Relaxed point defects in CuInHgTe3 (C2221)

Each is one defect in a periodic cell, named by the atoms that it adds and removes. Nearby atoms may have rearranged, and its site needn't be the most stable one. Unless it was free, the lattice is the bulk crystal's, which may come from another functional.

One Cu vacancy (Cu7Hg8In8Te24), relaxed in r2SCAN:
47
Lattice="3.1617 9.5822 6.3288 0 -19.1644 0 18.9703 19.1644 12.6575" pbc="T T T"
Te 1.762 -9.574 3.18
Te 4.633 -12.63 3.297
In 3.157 1.617 4.732
Hg 6.336 4.759 4.738
Cu 3.211 -11.045 4.774
In 6.315 -8.053 4.755
Hg 3.069 -4.839 4.787
Cu 6.306 -1.503 4.758
Te 4.84 -3.071 6.207
Te 8.022 6.534 6.197
Te 7.701 0.005 6.343
Te 4.542 -9.517 6.362
Te 7.995 -6.523 6.461
Te 4.853 3.067 6.472
In 9.485 -1.566 7.911
Cu 6.325 1.515 7.937
Hg 9.485 4.809 7.911
In 6.308 8.055 7.861
Cu 9.485 11.094 7.911
Hg 6.267 -4.794 7.989
Te 7.798 3.07 9.388
Te 10.975 12.642 9.361
Te 11.27 0.005 9.479
Te 8.086 9.589 9.496
Te 14.13 -3.071 9.614
Te 10.948 6.534 9.625
Cu 15.76 8.119 11.048
Hg 15.901 14.325 11.035
Cu 12.665 -1.503 11.064
In 15.814 1.617 11.09
Hg 12.634 4.759 11.084
In 12.655 11.112 11.067
Te 14.337 6.535 12.525
Te 17.489 16.149 12.532
Te 17.208 9.59 12.642
Te 14.046 0.007 12.655
Te 17.542 2.98 12.825
Te 14.334 12.652 12.763
Hg 15.865 4.788 14.162
In 18.97 8.02 14.24
Cu 15.807 11.097 14.214
Hg 18.97 14.443 14.24
In 15.824 17.637 14.29
Te 17.279 12.649 15.679
Te 20.399 22.145 15.654
Te 17.59 19.23 15.788
Te 20.451 16.149 15.948
